Relaxed surfaces of OsBeSi (Pnma)

Miller indices refer to the conventional cell with roughly a = 5.8 Å, b = 2.9 Å, c = 7.8 Å. A slab's termination, or an adsorbate's site, needn't be the most stable one. Unless it was free, the lattice is the bulk crystal's, which may come from another functional.

A (210) slab (20 Be, 20 Os and 20 Si atoms), relaxed in r2SCAN:
60
Lattice="7.6424 0 0 0 8.4456 0 0 0 23.0274" pbc="T T F"
Si 3.138 2.173 7.158
Si 0.683 6.396 7.158
Be 6.994 0.082 7.271
Be 4.47 4.304 7.271
Os 1.977 0.004 7.37
Be 0.64 2.016 7.355
Os 5.622 2.069 7.376
Si 7.013 4.051 7.353
Os 1.844 4.227 7.37
Be 3.181 6.238 7.355
Os 5.841 6.292 7.376
Si 4.451 8.274 7.353
Si 0.634 0.094 9.318
Be 6.974 2.181 9.32
Si 3.187 4.317 9.318
Be 4.489 6.403 9.32
Os 1.984 2.111 9.43
Be 0.649 4.137 9.445
Os 5.655 4.215 9.432
Os 1.837 6.334 9.43
Be 3.172 8.36 9.445
Os 5.809 8.437 9.432
Si 4.437 2.004 9.466
Si 7.027 6.227 9.466
Be 4.462 0.085 11.438
Si 0.61 2.219 11.416
Be 7.002 4.307 11.438
Si 3.211 6.441 11.416
Os 1.851 0.009 11.517
Os 5.791 2.115 11.511
Os 1.97 4.232 11.517
Os 5.673 6.338 11.511
Be 3.181 2.039 11.59
Si 4.431 4.128 11.611
Be 0.641 6.262 11.59
Si 7.032 8.35 11.611
Os 5.659 0.012 13.598
Si 3.205 0.119 13.561
Os 1.833 2.132 13.595
Be 4.47 2.209 13.583
Os 5.805 4.235 13.598
Si 0.616 4.342 13.561
Os 1.988 6.354 13.595
Be 6.993 6.432 13.583
Si 7.008 2.03 13.71
Be 3.153 4.166 13.708
Si 4.455 6.252 13.71
Be 0.668 8.389 13.708
Os 2.02 0.055 15.652
Be 7.002 0.108 15.672
Os 5.666 2.12 15.657
Si 3.191 2.295 15.675
Os 1.801 4.277 15.652
Be 4.462 4.331 15.672
Os 5.798 6.343 15.657
Si 0.63 6.518 15.675
Be 0.648 2.042 15.757
Be 3.173 6.265 15.757
Si 6.959 4.173 15.87
Si 4.504 8.396 15.87

A (001) slab (8 Be, 8 Os and 8 Si atoms), relaxed in r2SCAN:
24
Lattice="2.9945 0 0 0 5.9548 0 0 0 28.4334" pbc="T T F"
Si 0.749 3.805 7.185
Be 0.749 0.671 7.437
Os 2.246 2.23 8.468
Os 2.246 5.218 8.597
Be 0.749 3.626 9.719
Si 0.749 0.885 9.798
Be 2.246 2.363 11.032
Si 2.246 5.062 11.014
Os 0.749 0.741 12.241
Os 0.749 3.717 12.374
Si 2.246 2.086 13.601
Be 2.246 5.324 13.562
Si 0.749 3.869 14.832
Be 0.749 0.63 14.872
Os 2.246 2.238 16.059
Os 2.246 5.214 16.192
Si 0.749 0.893 17.419
Be 0.749 3.591 17.402
Si 2.246 5.07 18.636
Be 2.246 2.329 18.714
Os 0.749 0.737 19.836
Os 0.749 3.725 19.965
Be 2.246 5.284 20.996
Si 2.246 2.15 21.248

A (013) slab (24 Be, 24 Os and 24 Si atoms), relaxed in r2SCAN:
72
Lattice="5.9548 0 0 0 11.7945 0 0 0 24.1842" pbc="T T F"
Si 0.785 1.293 7.157
Si 5.132 3.377 7.178
Si 2.193 7.191 7.157
Si 3.8 9.275 7.178
Be 3.666 1.265 7.309
Os 0.727 5.329 7.344
Be 5.266 7.163 7.309
Os 2.25 11.227 7.344
Be 2.304 3.471 7.414
Os 3.739 5.362 7.42
Be 0.673 9.368 7.414
Os 5.193 11.26 7.42
Os 0.746 2.916 9.117
Os 2.231 8.813 9.117
Be 2.339 1.007 9.173
Si 5.093 0.997 9.198
Os 3.737 2.991 9.215
Be 5.306 4.921 9.187
Si 2.104 4.959 9.199
Be 0.638 6.904 9.173
Si 3.839 6.895 9.198
Os 5.195 8.888 9.215
Be 3.626 10.818 9.187
Si 0.874 10.857 9.199
Os 0.741 0.619 11.076
Si 2.093 2.645 11.124
Be 5.328 2.616 11.113
Be 0.627 4.609 11.127
Si 3.874 4.577 11.099
Os 2.236 6.516 11.076
Si 0.884 8.542 11.124
Be 3.604 8.513 11.113
Be 2.351 10.506 11.127
Si 5.058 10.474 11.099
Os 3.721 0.711 11.191
Os 5.212 6.609 11.191
Os 2.234 4.241 12.994
Os 0.743 10.138 12.994
Be 5.328 0.343 13.057
Si 2.081 0.375 13.085
Be 0.627 2.336 13.071
Si 3.861 2.307 13.06
Os 5.214 4.333 13.108
Be 3.604 6.241 13.057
Si 0.896 6.272 13.085
Be 2.351 8.233 13.071
Si 5.071 8.204 13.06
Os 3.718 10.23 13.108
Be 0.649 0.031 14.997
Os 2.218 1.961 14.969
Be 3.616 3.945 15.011
Si 0.862 3.955 14.987
Be 2.329 5.928 14.997
Si 5.081 5.89 14.985
Os 0.76 7.858 14.969
Be 5.316 9.843 15.011
Si 2.116 9.852 14.987
Si 3.851 11.787 14.985
Os 5.208 2.036 15.067
Os 3.724 7.934 15.067
Be 3.651 1.481 16.77
Os 0.761 5.487 16.764
Os 3.705 5.52 16.84
Be 5.282 7.378 16.77
Os 2.216 11.384 16.764
Os 5.228 11.417 16.84
Be 2.289 3.687 16.875
Be 0.689 9.584 16.875
Si 0.823 1.575 17.006
Si 5.17 3.659 17.027
Si 2.155 7.472 17.006
Si 3.762 9.556 17.027

A (011) slab (16 Be, 16 Os and 16 Si atoms), relaxed in r2SCAN:
48
Lattice="5.9548 0 0 0 8.2081 0 0 0 24.6159" pbc="T T F"
Si 0.935 0.284 7.319
Si 2.042 4.388 7.319
Be 3.559 0.148 7.545
Be 5.373 4.252 7.545
Os 0.766 2.566 8.127
Os 2.212 6.671 8.127
Os 3.709 2.722 8.211
Os 5.223 6.826 8.211
Si 5.099 0.93 8.985
Si 3.833 5.034 8.985
Be 2.32 0.946 9.12
Be 0.658 5.05 9.12
Be 5.31 3.25 9.938
Be 3.622 7.354 9.938
Si 2.108 3.26 9.978
Si 0.869 7.364 9.978
Os 0.745 1.438 10.905
Os 2.232 5.542 10.905
Os 3.725 1.57 10.952
Os 5.207 5.674 10.952
Be 0.628 3.881 11.827
Si 3.866 3.857 11.828
Be 2.349 7.985 11.827
Si 5.067 7.961 11.828
Be 5.326 2.142 12.789
Si 2.089 2.166 12.788
Be 3.606 6.246 12.789
Si 0.888 6.27 12.788
Os 0.748 0.35 13.664
Os 3.723 0.481 13.711
Os 2.23 4.454 13.664
Os 5.209 4.586 13.711
Si 3.846 2.763 14.638
Si 5.086 6.867 14.638
Be 0.645 2.774 14.678
Be 2.333 6.878 14.678
Be 5.297 0.973 15.496
Be 3.635 5.077 15.496
Si 2.121 0.989 15.631
Si 0.856 5.093 15.631
Os 2.246 3.301 16.405
Os 0.732 7.405 16.405
Os 5.189 3.457 16.489
Os 3.743 7.561 16.489
Be 0.582 1.771 17.071
Be 2.396 5.875 17.071
Si 3.913 1.635 17.297
Si 5.019 5.739 17.297
